Relaxed structures from a DFT study of interstitial H near the interface of amorphous HfO2 on amorphous In3GaZn2O8

They can include metastable forms and reference structures, such as a clean host or a free molecule. Learned potentials proposed many of the starting structures, and made any amorphous part.

A periodic cell (Ga10HHf40In30O160Zn20, charge +1), relaxed in r2SCAN:
261
Lattice="11 0 0 0 11 0 0 0 26.6804" pbc="T T T"
O 4.368 5.747 0.323
In 1.739 9.249 0.28
O 5.115 0 0.481
O 3.495 8.259 0.702
Ga 0.84 4.074 0.751
O 10.51 5.378 0.903
In 9.671 1.816 1.002
Zn 5.1 1.869 1.083
O 0.414 7.777 1.134
O 7.016 5.273 1.436
Zn 6.909 7.357 1.44
O 7.433 9.666 1.476
O 8.856 7.325 1.559
In 9.624 9.37 1.802
O 0.608 2.6 1.915
In 4.883 9.505 1.945
O 0.711 10.213 1.903
In 1.909 0.948 1.982
O 1.956 5.052 1.968
In 3.674 6.505 2.109
In 8.899 5.253 2.348
Zn 7.242 0.393 2.357
O 3.599 2.154 2.414
Ga 0.752 6.451 2.419
O 9.248 0.386 2.495
O 6.467 2.264 2.493
Zn 5.954 4.104 2.511
O 9.169 3.187 2.769
O 5.396 7.608 2.755
O 3.144 10.4 2.914
Zn 3.043 3.791 3.295
O 2.135 7.345 3.287
O 4.609 5.021 3.469
O 5.784 10.693 3.548
O 10.516 5.92 3.665
In 1.546 9.251 3.711
Zn 4.246 0.843 3.84
O 10.272 9.072 3.887
Zn 7.776 2.442 3.985
In 0.008 3.373 4.006
O 7.891 5.613 4.235
O 0.695 1.266 4.265
In 9.952 0.108 4.534
In 5.77 6.585 4.673
In 9.247 7.364 4.689
O 1.868 3.953 4.779
O 8.007 0.684 4.94
O 7.291 8.095 4.86
In 6.641 9.935 5.339
O 3.495 1.343 5.482
O 9.783 3.649 5.642
O 7.043 3.097 5.677
O 3.839 6.918 5.672
O 1.851 9.303 5.761
Ga 8.079 4.653 5.865
In 1.539 1.157 6.237
In 2.61 5.269 6.221
O 4.745 9.712 6.334
O 6.317 5.516 6.369
O 10.662 0.036 6.525
Ga 3.357 8.47 6.531
O 9.899 7.944 6.562
Ga 4.255 0.417 6.902
Zn 5.492 3.593 6.879
In 7.622 1.432 6.966
Zn 0.327 9.169 6.989
O 7.465 10.357 7.212
O 5.561 1.577 7.415
O 8.823 5.322 7.445
O 3.819 4.241 7.506
O 1.006 5.54 7.46
In 10.574 3.982 7.67
O 2.728 0.303 7.894
O 0.85 2.263 7.92
Ga 9.142 7.06 7.948
O 9.074 2.33 8.084
Zn 6.355 6.07 8.18
O 2.839 8.096 8.264
In 10.308 0.581 8.565
O 6.329 4.087 8.801
O 7.531 7.562 8.752
O 0.495 9.766 8.864
Zn 1.464 6.725 8.966
In 7.024 9.682 9.103
O 10.416 7.028 9.289
Zn 5.409 1.314 9.426
Zn 2.126 1.949 9.356
In 2.633 9.804 9.519
In 4.307 4.467 9.562
O 4.964 10.379 9.597
O 7.279 1.198 9.701
O 9.052 10.032 9.733
In 8.01 3.36 9.752
O 10.039 4.248 9.797
O 5.265 6.438 9.825
O 3.981 2.447 9.887
O 2.64 5.652 10.233
Ga 10.51 8.802 10.258
O 10.428 1.209 10.517
O 2.312 0.461 10.737
O 1.352 8.027 10.707
Ga 9.795 5.913 10.78
In 7.001 7.069 11.006
In 3.745 7.213 11.09
O 1.648 2.968 11.193
O 7.997 5.263 11.164
O 6.646 9.102 11.181
In 8.527 0.567 11.251
O 9.161 7.664 11.333
In 10.599 3.041 11.585
O 3.544 9.166 11.622
Ga 5.147 10.136 11.567
Zn 0.76 0.391 11.84
O 8.488 2.695 11.766
In 3.555 1.926 11.931
O 4.053 4.083 12.087
In 2.026 4.799 12.108
O 10.803 9.698 12.072
O 5.431 0.896 12.236
O 10.866 5.25 12.178
O 5.378 6.777 12.54
In 1.347 8.364 12.787
Zn 8.041 4.218 12.894
O 10.812 1.514 13.148
In 9.126 8.802 13.1
O 8.075 10.712 13.051
O 2.567 6.599 13.207
Ga 4.981 5.112 13.256
O 2.602 1 13.571
O 5.21 9.867 13.7
O 6.393 4.105 13.802
O 10.711 7.523 13.878
O 1.222 3.938 13.961
Zn 5.863 8.053 13.987
O 7.716 7.706 14.07
Hf 6.356 0.437 14.215
Zn 3.377 10.377 14.334
O 9.194 4.609 14.4
Hf 10.975 5.609 14.372
Zn 9.763 0.72 14.658
Hf 1.171 2.042 14.677
O 2.232 8.784 14.691
O 4.306 5.301 14.995
O 5.183 1.939 15.098
Hf 3.134 6.993 15.34
O 8.069 0.453 15.397
O 0.463 10.945 15.376
Zn 8.276 6.72 15.566
O 10.418 2.425 15.662
O 4.888 7.988 15.68
Hf 5.796 3.908 15.768
O 1.487 5.921 15.839
O 2.457 2.385 16.218
O 9.996 5.972 16.248
O 5.864 10.793 16.212
O 3.107 10.732 16.297
O 7.465 2.818 16.375
Hf 9.241 3.871 16.396
O 6.92 5.469 16.383
Hf 1.353 9.745 16.647
Hf 4.329 1.218 16.851
O 7.627 7.956 17.05
Hf 5.802 8.947 17.207
Hf 7.761 0.926 17.314
O 2.5 7.833 17.302
O 4.643 3.422 17.362
O 10.795 8.306 17.374
O 0.131 4.122 17.572
Hf 0.643 6.438 17.647
O 9.454 10.694 17.661
Hf 2.009 3.325 17.894
O 8.625 4.665 18.184
O 9.21 2.088 18.253
Hf 7.065 6.022 18.349
Hf 9.03 8.813 18.328
O 5.931 1.3 18.352
O 5.296 7.394 18.434
O 4.475 9.917 18.535
O 1.258 10.683 18.47
O 7.209 10.035 18.553
O 3.329 1.89 18.674
O 2.179 5.182 18.722
O 0.85 2.151 19.111
Hf 10.441 0.578 19.224
Hf 3.581 8.156 19.344
Hf 10.057 3.694 19.39
O 5.987 4.809 19.379
Hf 5.203 3.012 19.453
O 10.683 5.878 19.496
O 8.342 7.192 19.484
O 1.474 7.716 19.75
Hf 2.439 0.659 20.046
O 9.988 9.475 20.006
Hf 5.89 10.722 20.05
O 6.736 2.414 20.623
Hf 1.532 5.769 20.636
O 3.621 6.591 20.65
O 4.448 1.039 20.723
O 9.745 1.977 20.707
O 8.683 4.54 20.656
O 2.692 9.718 20.731
O 5.077 9.054 20.912
O 0.581 0.197 20.999
O 0.44 3.999 21.05
O 4.184 3.698 21.116
Hf 9.317 6.36 21.116
Hf 0.688 9.075 21.191
O 7.298 10.671 21.439
O 2.213 1.921 21.706
O 0.118 6.972 21.891
Hf 7.611 3.5 21.95
Hf 0.215 2.15 22.1
O 8.04 7.593 22.094
Hf 4.404 5.499 22.185
O 6.422 5.14 22.4
O 2.283 5.609 22.538
Hf 3.988 2.116 22.571
Hf 3.912 9.135 22.58
Hf 8.203 9.508 22.673
O 1.969 8.566 22.827
O 10.223 9.376 22.803
O 8.885 5.315 23.037
O 4.216 0.05 23.095
O 8.935 2.56 23.276
O 4.793 7.35 23.254
O 6.159 2.521 23.398
O 4.115 4.035 23.639
O 0.567 0.673 23.717
O 0.431 3.26 23.823
H 5.738 3.308 23.813
Hf 7.289 6.554 23.796
Hf 1.371 6.859 23.814
O 7.263 8.622 24.27
O 8.639 10.877 24.268
O 3.164 1.819 24.509
Hf 9.738 4.234 24.573
Hf 10.532 10.214 24.698
Hf 7.629 1.654 24.75
O 3.807 9.217 24.838
O 6.173 0.225 24.898
O 10.971 5.899 24.913
O 5.793 5.799 25.003
O 2.83 6.299 25.047
Hf 4.147 0.143 25.243
Hf 1.157 1.881 25.263
O 0.61 8.484 25.252
O 8.464 6.22 25.447
O 8.028 3.521 25.461
Hf 3.826 4.345 25.613
Hf 4.517 7.389 25.577
Hf 7.284 9.872 26.088
O 10.863 0.536 26.207
O 10.585 3.101 26.206
O 9.291 9.128 26.215
O 5.261 3.139 26.326
O 2.158 3.498 26.273
Zn 6.735 4.656 26.33
Hf 10.054 7.106 26.363
O 2.416 0.307 26.501
O 7.993 0.964 26.637
O 6.065 8.274 26.575

A periodic cell (Ga10HHf40In30O160Zn20, net moment 1 μB), relaxed in r2SCAN:
261
Lattice="11 0 0 0 11 0 0 0 26.6804" pbc="T T T"
O 4.349 5.723 0.316
In 1.727 9.253 0.283
O 5.057 10.977 0.492
Ga 0.8 4.069 0.74
O 3.489 8.252 0.706
O 10.464 5.367 0.868
In 9.613 1.821 0.956
O 0.424 7.741 1.101
Zn 5.024 1.796 1.151
O 6.99 5.305 1.424
Zn 6.916 7.437 1.463
O 7.422 9.658 1.462
O 8.861 7.34 1.566
In 9.631 9.375 1.804
O 0.547 2.607 1.894
O 0.71 10.172 1.92
O 1.928 5.034 1.969
In 4.832 9.511 1.983
In 1.809 0.947 2.124
In 3.67 6.488 2.104
In 8.876 5.265 2.337
Zn 7.244 0.374 2.367
O 3.54 2.151 2.421
Ga 0.747 6.45 2.414
O 9.246 0.389 2.48
O 6.424 2.26 2.464
Zn 5.958 4.118 2.5
O 9.119 3.194 2.751
O 5.382 7.611 2.755
O 3.118 10.398 2.982
Zn 3.019 3.797 3.323
O 2.138 7.322 3.293
O 4.593 5.014 3.466
O 5.78 10.694 3.557
O 10.517 5.887 3.657
Zn 4.254 0.858 3.847
In 1.555 9.212 3.794
O 10.282 9.064 3.9
Zn 7.749 2.427 3.963
In 10.964 3.425 3.985
O 0.707 1.285 4.226
O 7.88 5.62 4.225
In 9.966 0.111 4.536
In 5.758 6.583 4.679
In 9.242 7.364 4.698
O 1.849 3.893 4.833
O 8.012 0.679 4.932
O 7.275 8.089 4.876
In 6.645 9.934 5.363
O 3.518 1.393 5.479
O 7.035 3.086 5.657
O 9.773 3.668 5.655
O 3.86 6.897 5.745
Ga 8.066 4.649 5.849
O 1.877 9.172 5.851
In 1.547 1.333 6.219
In 2.606 5.252 6.242
O 6.303 5.479 6.356
O 4.746 9.72 6.375
O 10.721 0.097 6.527
O 9.88 7.998 6.564
Ga 3.406 8.436 6.637
Ga 4.251 0.439 6.892
Zn 5.479 3.578 6.864
In 7.634 1.444 6.955
Zn 0.315 9.212 6.997
O 7.493 10.37 7.225
O 5.572 1.573 7.427
O 8.794 5.369 7.431
O 3.8 4.193 7.519
O 0.989 5.585 7.454
In 10.541 4.03 7.684
O 2.708 0.38 7.861
O 0.847 2.343 7.94
Ga 9.122 7.111 7.943
O 9.069 2.341 8.099
Zn 6.441 6.04 8.158
O 2.979 8.098 8.446
In 10.328 0.605 8.575
O 6.352 4.056 8.791
O 7.523 7.598 8.756
O 0.527 9.769 8.888
Zn 1.394 6.709 8.993
In 7.037 9.722 9.122
O 10.383 7.045 9.287
Zn 5.418 1.329 9.435
Zn 2.1 2.063 9.395
In 2.639 9.958 9.477
In 4.344 4.453 9.562
O 4.925 10.405 9.606
O 7.283 1.168 9.732
O 9.081 10.046 9.748
In 8.017 3.35 9.778
O 10.028 4.272 9.81
O 5.326 6.399 9.763
O 3.989 2.453 9.909
O 2.668 5.652 10.192
Ga 10.519 8.804 10.283
O 10.445 1.246 10.526
In 3.74 7.379 10.664
O 1.295 7.925 10.748
O 2.293 0.535 10.754
Ga 9.781 5.935 10.796
In 6.982 7.083 11.039
O 1.647 3.029 11.192
O 7.985 5.281 11.177
O 6.593 9.107 11.157
In 8.562 0.579 11.273
O 9.147 7.686 11.344
In 10.61 3.075 11.629
O 3.483 9.174 11.598
Ga 5.106 10.149 11.584
O 8.495 2.709 11.792
Zn 0.757 0.4 11.866
In 3.555 1.963 11.959
O 4.043 4.1 12.095
In 2.042 4.869 12.084
O 10.823 9.7 12.082
O 5.419 0.911 12.241
O 10.865 5.275 12.183
O 5.245 6.832 12.464
In 1.367 8.354 12.802
Zn 8.088 4.26 12.918
O 8.053 10.688 13.039
In 9.125 8.803 13.122
O 10.8 1.516 13.166
Ga 4.982 5.168 13.218
O 2.268 6.501 13.442
O 2.598 1.006 13.578
O 5.184 9.87 13.671
O 6.406 4.172 13.764
O 1.216 3.918 13.944
O 10.684 7.576 13.937
Zn 5.811 8.04 13.943
O 7.669 7.667 14.008
Hf 6.357 0.428 14.203
O 9.256 4.653 14.406
Hf 0.071 5.658 14.389
Zn 3.372 10.386 14.354
Zn 9.778 0.731 14.697
Hf 1.178 2.058 14.688
O 2.248 8.788 14.718
O 4.331 5.326 14.978
O 5.212 1.958 15.067
O 8.074 0.437 15.393
Hf 3.118 6.97 15.379
O 0.474 10.953 15.386
Zn 8.306 6.722 15.514
O 10.426 2.433 15.686
Hf 5.832 3.922 15.729
O 4.884 7.99 15.663
O 1.523 5.85 15.953
O 2.471 2.413 16.221
O 5.843 10.788 16.172
O 7.502 2.825 16.346
O 10.026 5.994 16.269
O 3.109 10.763 16.306
Hf 9.268 3.906 16.404
O 6.975 5.464 16.36
Hf 1.365 9.754 16.652
Hf 4.347 1.25 16.829
O 7.647 7.962 17.016
Hf 5.812 8.948 17.175
Hf 7.791 0.941 17.308
O 4.694 3.43 17.327
O 2.519 7.843 17.328
O 10.811 8.316 17.38
O 0.117 4.116 17.614
O 9.486 10.697 17.646
Hf 0.632 6.443 17.696
Hf 1.999 3.336 17.905
O 8.618 4.65 18.211
O 5.95 1.3 18.314
O 9.223 2.075 18.272
Hf 7.079 6.031 18.323
Hf 9.036 8.824 18.31
O 5.308 7.397 18.406
O 4.497 9.905 18.522
O 7.228 10.042 18.509
O 1.293 10.673 18.477
O 3.365 1.918 18.671
O 2.187 5.177 18.753
O 0.891 2.136 19.118
Hf 10.481 0.564 19.225
O 5.978 4.843 19.349
Hf 3.583 8.149 19.31
Hf 5.238 3.024 19.424
Hf 10.035 3.667 19.429
O 10.671 5.863 19.523
O 8.355 7.193 19.466
O 1.455 7.705 19.735
O 9.995 9.492 19.996
Hf 5.914 10.712 20.023
Hf 2.505 0.674 20.062
O 6.803 2.462 20.535
Hf 1.522 5.767 20.648
O 4.518 1.042 20.716
O 9.827 1.93 20.707
O 8.707 4.498 20.733
O 3.615 6.613 20.655
O 2.732 9.695 20.701
O 5.126 9.056 20.91
O 0.648 0.179 21
O 0.481 3.985 21.047
O 4.266 3.696 21.127
Hf 9.293 6.342 21.122
Hf 0.706 9.081 21.166
O 7.356 10.694 21.375
O 2.303 1.915 21.712
O 0.097 6.963 21.902
Hf 7.489 3.499 22.006
Hf 0.314 2.139 22.08
O 8.021 7.611 22.059
Hf 4.396 5.498 22.177
O 6.403 5.212 22.364
O 2.269 5.641 22.544
Hf 3.925 9.121 22.545
Hf 4.146 2.136 22.624
Hf 8.227 9.522 22.621
O 1.966 8.569 22.797
O 10.244 9.377 22.781
O 4.208 0.016 23.092
O 8.84 5.364 23.083
O 8.953 2.599 23.235
O 6.198 2.379 23.314
O 4.824 7.359 23.256
O 4.044 4.059 23.622
O 0.609 0.661 23.722
O 0.463 3.244 23.813
Hf 7.238 6.608 23.763
Hf 1.319 6.892 23.786
O 7.269 8.669 24.227
O 8.648 10.886 24.215
O 3.231 1.819 24.541
Hf 9.752 4.187 24.518
Hf 7.625 1.658 24.625
Hf 10.533 10.216 24.682
O 3.753 9.174 24.822
O 6.142 0.231 24.925
O 10.918 5.909 24.878
O 5.747 5.8 24.985
O 2.795 6.309 25.042
Hf 4.115 0.086 25.235
O 0.6 8.482 25.234
Hf 1.181 1.85 25.281
O 8.014 3.509 25.43
H 5.422 2.653 25.484
Hf 3.708 4.466 25.535
O 8.373 6.282 25.488
Hf 4.516 7.413 25.591
Hf 7.294 9.899 26.068
O 10.846 0.529 26.197
O 10.579 3.087 26.171
O 9.291 9.135 26.197
O 5.199 3.11 26.309
O 2.132 3.527 26.253
Zn 6.921 4.873 26.256
Hf 10.031 7.107 26.347
O 2.385 0.286 26.468
O 6.075 8.275 26.531
O 7.965 0.956 26.584

A periodic cell (Ga10HHf40In30O160Zn20, charge +1), relaxed in r2SCAN:
261
Lattice="11 0 0 0 11 0 0 0 26.6804" pbc="T T T"
In 1.725 9.257 0.268
O 4.355 5.79 0.389
O 5.066 0.021 0.494
O 3.482 8.277 0.72
Ga 0.825 4.071 0.754
O 10.504 5.384 0.907
In 9.635 1.824 0.962
Zn 5.084 1.872 1.094
O 0.417 7.778 1.123
O 7.006 5.305 1.446
Zn 6.911 7.394 1.448
O 7.434 9.682 1.478
O 8.86 7.343 1.567
In 9.621 9.384 1.799
O 0.584 2.605 1.916
O 0.704 10.215 1.896
In 1.885 0.957 2.001
O 1.95 5.059 1.965
In 4.873 9.525 1.952
In 3.658 6.543 2.169
Zn 7.238 0.412 2.348
O 3.577 2.164 2.42
In 8.888 5.267 2.353
Ga 0.735 6.452 2.41
O 9.247 0.405 2.484
O 6.446 2.277 2.505
Zn 5.934 4.12 2.486
O 9.151 3.2 2.762
O 5.395 7.633 2.774
O 3.13 10.411 2.928
Zn 3.034 3.803 3.298
O 2.099 7.348 3.313
O 4.603 5.032 3.478
O 5.779 10.71 3.548
O 10.508 5.922 3.666
In 1.532 9.264 3.718
Zn 4.24 0.859 3.842
O 10.267 9.088 3.889
Zn 7.763 2.456 3.982
In 10.995 3.381 3.996
O 7.89 5.626 4.246
O 0.697 1.269 4.257
In 9.944 0.125 4.528
In 5.779 6.593 4.681
In 9.248 7.375 4.69
O 1.856 3.957 4.783
O 8.002 0.695 4.938
O 7.293 8.107 4.869
In 6.636 9.947 5.336
O 3.492 1.355 5.488
O 9.782 3.651 5.642
O 7.043 3.104 5.683
O 3.837 6.923 5.67
O 1.85 9.309 5.768
Ga 8.081 4.657 5.869
In 1.536 1.169 6.235
In 2.608 5.274 6.22
O 4.742 9.719 6.335
O 6.315 5.519 6.375
O 10.66 0.047 6.522
Ga 3.356 8.475 6.533
O 9.9 7.948 6.565
Ga 4.252 0.423 6.904
Zn 5.489 3.597 6.88
In 7.623 1.438 6.967
Zn 0.323 9.178 6.99
O 7.465 10.363 7.21
O 5.56 1.58 7.415
O 3.816 4.245 7.507
O 8.824 5.324 7.45
O 1.005 5.545 7.463
In 10.575 3.987 7.671
O 2.724 0.31 7.896
O 0.85 2.269 7.922
Ga 9.143 7.063 7.95
O 9.075 2.335 8.088
Zn 6.357 6.072 8.184
O 2.843 8.099 8.27
In 10.309 0.585 8.566
O 6.328 4.088 8.805
O 7.533 7.565 8.754
O 0.495 9.769 8.867
Zn 1.463 6.729 8.968
In 7.024 9.686 9.1
O 10.416 7.03 9.292
Zn 5.41 1.318 9.425
Zn 2.128 1.95 9.355
In 2.632 9.81 9.518
In 4.305 4.469 9.563
O 4.963 10.383 9.595
O 7.28 1.2 9.7
O 9.052 10.033 9.734
In 8.011 3.364 9.754
O 10.043 4.252 9.801
O 5.266 6.439 9.823
O 3.981 2.449 9.886
O 2.64 5.656 10.237
Ga 10.51 8.805 10.262
O 10.431 1.207 10.52
O 2.311 0.464 10.741
O 1.344 8.026 10.714
Ga 9.8 5.915 10.785
In 7.005 7.071 11.003
In 3.748 7.219 11.081
In 8.527 0.568 11.249
O 1.651 2.972 11.195
O 8.001 5.266 11.166
O 6.642 9.101 11.176
O 9.164 7.668 11.339
In 10.602 3.041 11.583
O 3.541 9.168 11.618
Ga 5.145 10.138 11.563
Zn 0.761 0.392 11.847
O 8.491 2.696 11.768
In 3.556 1.928 11.932
O 4.052 4.084 12.086
In 2.026 4.802 12.112
O 10.804 9.7 12.083
O 5.432 0.898 12.233
O 10.865 5.25 12.189
O 5.377 6.776 12.534
In 1.344 8.36 12.793
Zn 8.055 4.222 12.897
O 8.071 10.709 13.045
In 9.127 8.802 13.108
O 10.819 1.524 13.153
O 2.566 6.599 13.22
Ga 4.987 5.11 13.251
O 2.606 1.004 13.575
O 5.209 9.865 13.69
O 6.402 4.107 13.793
O 10.71 7.519 13.892
O 1.229 3.945 13.971
Zn 5.864 8.053 13.975
O 7.715 7.703 14.075
Hf 6.361 0.431 14.211
Zn 3.38 10.376 14.333
O 9.189 4.619 14.418
Hf 10.975 5.605 14.387
Zn 9.766 0.739 14.658
Hf 1.182 2.047 14.685
O 2.23 8.781 14.699
O 4.311 5.293 14.993
O 5.19 1.935 15.094
Hf 3.137 6.979 15.334
O 8.078 0.437 15.396
O 0.467 10.959 15.376
Zn 8.273 6.7 15.563
O 10.427 2.439 15.667
O 4.888 7.979 15.666
Hf 5.812 3.899 15.759
O 1.486 5.924 15.86
O 2.467 2.398 16.23
O 5.861 10.779 16.194
O 9.993 5.959 16.276
O 3.105 10.738 16.291
O 7.479 2.803 16.368
Hf 9.242 3.869 16.423
O 6.931 5.452 16.397
Hf 1.351 9.746 16.633
Hf 4.341 1.213 16.849
O 7.633 7.935 17.05
Hf 5.815 8.935 17.187
Hf 7.778 0.916 17.313
O 2.519 7.838 17.314
O 4.689 3.422 17.368
O 10.803 8.294 17.368
O 0.12 4.112 17.606
Hf 0.633 6.425 17.67
O 9.47 10.675 17.66
Hf 1.998 3.313 17.913
O 8.595 4.632 18.224
O 5.941 1.283 18.331
O 9.226 2.068 18.257
Hf 9.038 8.796 18.325
Hf 7.052 6.015 18.365
O 5.289 7.393 18.414
O 4.48 9.912 18.515
O 7.223 10.018 18.527
O 1.282 10.658 18.465
O 3.354 1.898 18.682
O 2.179 5.173 18.734
O 0.875 2.115 19.116
Hf 10.463 0.55 19.228
Hf 3.547 8.165 19.269
Hf 5.229 3.007 19.445
Hf 10.034 3.667 19.425
O 5.949 4.853 19.443
O 10.671 5.856 19.517
O 8.339 7.175 19.489
O 1.446 7.696 19.733
Hf 2.474 0.641 20.041
O 10.001 9.46 20.001
Hf 5.923 10.693 20.033
O 6.802 2.423 20.529
Hf 1.521 5.751 20.644
O 3.614 6.616 20.601
O 4.498 1.013 20.713
O 9.803 1.934 20.712
O 8.705 4.504 20.726
O 2.716 9.681 20.708
O 5.119 9.047 20.908
O 0.625 0.162 20.996
O 0.486 3.973 21.04
Hf 9.305 6.339 21.141
O 4.253 3.661 21.167
Hf 0.698 9.056 21.186
O 7.346 10.675 21.4
O 2.282 1.888 21.697
O 0.132 6.925 21.912
Hf 7.525 3.462 21.987
Hf 0.293 2.124 22.083
Hf 4.433 5.547 22.067
O 8.031 7.596 22.094
O 6.417 5.166 22.42
O 2.354 5.576 22.54
Hf 3.927 9.095 22.547
Hf 4.122 2.022 22.572
Hf 8.206 9.512 22.664
O 1.979 8.527 22.804
O 10.225 9.368 22.793
O 8.879 5.349 23.073
O 4.235 10.994 23.084
O 4.8 7.326 23.233
O 6.169 2.413 23.293
O 8.923 2.583 23.27
O 0.598 0.657 23.714
O 4.278 4.086 23.707
O 0.449 3.242 23.809
H 5.231 3.83 23.778
Hf 7.283 6.573 23.813
Hf 1.388 6.836 23.816
O 8.626 10.893 24.248
O 7.262 8.633 24.27
O 3.205 1.816 24.481
Hf 9.742 4.208 24.546
Hf 7.557 1.686 24.674
Hf 10.519 10.22 24.686
O 3.779 9.195 24.832
O 6.145 0.197 24.911
O 10.974 5.889 24.906
O 5.798 5.839 25.06
O 2.84 6.286 25.07
Hf 4.134 0.119 25.246
O 0.611 8.479 25.23
Hf 1.175 1.871 25.26
O 8.036 3.512 25.461
O 8.449 6.237 25.479
Hf 4.516 7.416 25.606
Hf 3.825 4.404 25.736
Hf 7.3 9.901 26.084
O 10.852 0.546 26.192
O 10.603 3.107 26.195
O 9.301 9.137 26.209
O 2.17 3.488 26.293
Zn 6.796 4.686 26.33
O 5.261 3.205 26.4
Hf 10.056 7.106 26.353
O 2.396 0.317 26.484
O 7.955 0.969 26.615
O 6.051 8.315 26.589
